Relaxed structures from a DFT study of CH2CHCH adsorbed on Si-terminated CoSi2(111) precovered with 16.1 Si per nm²

They can include metastable forms and reference structures, such as a clean host or a free molecule. Learned potentials proposed many of the starting structures, and made any amorphous part.

A slab (C3Co36H4Si90), relaxed in rev-vdW-DF2 with the first 54 atoms held:
133
Lattice="11.3475 0 0 -5.6737 9.8272 0 0 0 30" pbc="T T F"
Si 0 2.184 6
Si 3.783 2.184 6
Si 7.565 2.184 6
Si -1.891 5.46 6
Si 1.891 5.46 6
Si 5.674 5.46 6
Si -3.782 8.735 6
Si 0 8.735 6
Si 3.783 8.735 6
Co 1.891 1.092 6.772
Co 5.674 1.092 6.772
Co 9.456 1.092 6.772
Co 0 4.368 6.772
Co 3.783 4.368 6.772
Co 7.565 4.368 6.772
Co -1.891 7.643 6.772
Co 1.891 7.643 6.772
Co 5.674 7.643 6.772
Si 0 0 7.544
Si 3.783 0 7.544
Si 7.565 0 7.544
Si -1.891 3.276 7.544
Si 1.891 3.276 7.544
Si 5.674 3.276 7.544
Si -3.783 6.552 7.544
Si 0 6.552 7.544
Si 3.783 6.552 7.544
Si 1.891 1.092 9.088
Si 5.674 1.092 9.088
Si 9.456 1.092 9.088
Si 0 4.368 9.088
Si 3.783 4.368 9.088
Si 7.565 4.368 9.088
Si -1.891 7.643 9.088
Si 1.891 7.643 9.088
Si 5.674 7.643 9.088
Co 0 0 9.861
Co 3.783 0 9.861
Co 7.565 0 9.861
Co -1.891 3.276 9.861
Co 1.891 3.276 9.861
Co 5.674 3.276 9.861
Co -3.783 6.552 9.861
Co 0 6.552 9.861
Co 3.783 6.552 9.861
Si 0 2.184 10.633
Si 3.783 2.184 10.633
Si 7.565 2.184 10.633
Si -1.891 5.46 10.633
Si 1.891 5.46 10.633
Si 5.674 5.46 10.633
Si -3.782 8.735 10.633
Si 0 8.735 10.633
Si 3.783 8.735 10.633
Si 1.912 3.249 12.186
Si -1.863 3.259 12.185
Si 5.7 3.26 12.181
Si -3.755 6.537 12.181
Si 0.026 6.53 12.183
Si 3.811 6.536 12.184
Si -5.64 9.821 12.186
Si -1.87 9.815 12.179
Si 1.923 9.816 12.184
Co 3.804 2.167 12.95
Co 7.593 2.169 12.95
Co -1.864 5.444 12.949
Co 1.913 5.432 12.94
Co 5.699 5.446 12.948
Co 0.02 8.723 12.927
Co 3.817 8.73 12.942
Co 0.015 2.174 12.976
Co -3.757 8.724 12.952
Si 1.907 1.082 13.724
Si 5.689 1.088 13.702
Si 9.476 1.084 13.741
Si 0.017 4.354 13.738
Si 3.808 4.351 13.705
Si 7.583 4.358 13.706
Si -1.88 7.632 13.704
Si 1.917 7.628 13.669
Si 5.701 7.63 13.708
Si 3.792 2.169 15.25
Si 7.583 2.202 15.239
Si -1.898 5.435 15.238
Si 1.931 5.416 15.224
Si 5.696 5.447 15.246
Si -0.008 8.74 15.195
Si 3.839 8.722 15.227
Si 0.001 2.182 15.286
Si -3.764 8.733 15.253
Co 1.92 7.625 15.997
Co 1.898 1.087 16.07
Co 5.692 1.076 16.063
Co 9.449 1.076 16.131
Co 3.803 4.347 16.056
Co 0.011 4.379 16.124
Co 7.583 4.358 16.065
Co -1.866 7.636 16.067
Co 5.7 7.635 16.061
Si 0.027 6.562 16.539
Si 1.892 9.796 16.541
Si -1.884 3.273 16.826
Si 1.906 3.273 16.807
Si 5.692 3.265 16.78
Si -3.763 6.543 16.782
Si 3.813 6.532 16.751
Si -5.664 9.816 16.812
Si -1.884 9.824 16.794
Si 1.953 7.615 18.268
Si 1.888 1.102 18.396
Si 5.673 1.086 18.385
Si 3.809 4.356 18.38
Si 7.577 4.368 18.387
Si 5.705 7.638 18.386
Si -1.875 7.663 18.389
Si 9.445 1.069 18.483
Si 0.02 4.405 18.473
Si 0.071 6.663 19.349
Si 1.842 9.724 19.349
Si 3.771 0.021 19.424
Si -1.89 3.287 19.448
Si 1.925 3.276 19.442
Si 5.693 3.275 19.426
Si -3.76 6.548 19.426
Si 3.81 6.543 19.396
Si -5.645 9.811 19.448
C 0.293 7.02 21.219
C 1.575 9.327 21.162
H 0.831 6.149 21.643
H -0.718 6.965 21.667
C 0.963 8.272 21.74
H 7.64 0.255 21.856
H 0.937 8.293 22.84

A slab (C3Co36H4Si90), relaxed in rev-vdW-DF2 with the first 54 atoms held:
133
Lattice="11.3475 0 0 -5.6737 9.8272 0 0 0 30" pbc="T T F"
Si 0 2.184 6
Si 3.783 2.184 6
Si 7.565 2.184 6
Si -1.891 5.46 6
Si 1.891 5.46 6
Si 5.674 5.46 6
Si -3.782 8.735 6
Si 0 8.735 6
Si 3.783 8.735 6
Co 1.891 1.092 6.772
Co 5.674 1.092 6.772
Co 9.456 1.092 6.772
Co 0 4.368 6.772
Co 3.783 4.368 6.772
Co 7.565 4.368 6.772
Co -1.891 7.643 6.772
Co 1.891 7.643 6.772
Co 5.674 7.643 6.772
Si 0 0 7.544
Si 3.783 0 7.544
Si 7.565 0 7.544
Si -1.891 3.276 7.544
Si 1.891 3.276 7.544
Si 5.674 3.276 7.544
Si -3.783 6.552 7.544
Si 0 6.552 7.544
Si 3.783 6.552 7.544
Si 1.891 1.092 9.088
Si 5.674 1.092 9.088
Si 9.456 1.092 9.088
Si 0 4.368 9.088
Si 3.783 4.368 9.088
Si 7.565 4.368 9.088
Si -1.891 7.643 9.088
Si 1.891 7.643 9.088
Si 5.674 7.643 9.088
Co 0 0 9.861
Co 3.783 0 9.861
Co 7.565 0 9.861
Co -1.891 3.276 9.861
Co 1.891 3.276 9.861
Co 5.674 3.276 9.861
Co -3.783 6.552 9.861
Co 0 6.552 9.861
Co 3.783 6.552 9.861
Si 0 2.184 10.633
Si 3.783 2.184 10.633
Si 7.565 2.184 10.633
Si -1.891 5.46 10.633
Si 1.891 5.46 10.633
Si 5.674 5.46 10.633
Si -3.782 8.735 10.633
Si 0 8.735 10.633
Si 3.783 8.735 10.633
Si -1.866 3.262 12.181
Si 1.917 3.261 12.181
Si 5.703 3.262 12.184
Si -3.751 6.538 12.181
Si 0.021 6.538 12.184
Si 3.81 6.542 12.183
Si -5.649 9.812 12.181
Si -1.862 9.8 12.185
Si 1.921 9.812 12.185
Co 0.023 2.173 12.946
Co 3.808 2.159 12.933
Co 7.588 2.172 12.949
Co 1.911 5.454 12.944
Co 5.704 5.452 12.939
Co -1.871 5.446 12.954
Co -3.763 8.717 12.952
Co 0.033 8.72 12.96
Co 3.806 8.721 12.955
Si 1.904 1.076 13.701
Si 5.696 1.075 13.716
Si 9.48 1.083 13.708
Si 0.014 4.357 13.708
Si 3.798 4.353 13.673
Si 7.59 4.358 13.715
Si -1.87 7.635 13.714
Si 1.912 7.635 13.737
Si 5.694 7.639 13.725
Si 3.78 2.138 15.214
Si 0.013 2.178 15.246
Si 7.604 2.166 15.237
Si 1.884 5.446 15.23
Si 5.712 5.471 15.215
Si 3.801 8.751 15.247
Si -1.881 5.454 15.253
Si -3.772 8.718 15.254
Si 0.035 8.724 15.263
Co 1.901 1.071 16.049
Co 3.799 4.332 15.998
Co 5.697 1.078 16.083
Co 9.472 1.087 16.064
Co 0.008 4.363 16.059
Co 7.568 4.357 16.09
Co -1.865 7.638 16.051
Co 1.932 7.626 16.12
Co 5.676 7.629 16.108
Si 5.677 3.259 16.547
Si 3.805 6.5 16.602
Si 1.9 3.261 16.75
Si 0.01 0.004 16.791
Si 3.793 -0.001 16.777
Si 7.589 0.004 16.806
Si -1.879 3.275 16.791
Si 0.017 6.545 16.794
Si -3.758 6.554 16.79
Si 3.771 4.449 18.282
Si 1.907 1.14 18.366
Si 9.474 1.147 18.386
Si 5.67 1.18 18.417
Si 0 4.42 18.381
Si 7.578 4.435 18.418
Si -1.835 7.719 18.367
Si 5.724 7.728 18.439
Si 1.862 7.732 18.454
Si 0.027 0.104 19.446
Si 3.787 0.064 19.43
Si 7.566 0.11 19.442
Si -1.872 3.334 19.434
Si 1.904 3.337 19.364
Si 5.631 3.399 19.358
Si -3.693 6.654 19.392
Si 3.784 6.712 19.386
Si -0.01 6.6 19.456
C 3.899 5.742 20.974
H 6.014 5.791 21.014
H 3.004 5.143 21.204
C 5.121 5.181 21.206
C 5.391 3.734 21.306
H 4.544 3.124 21.653
H 6.324 3.455 21.817
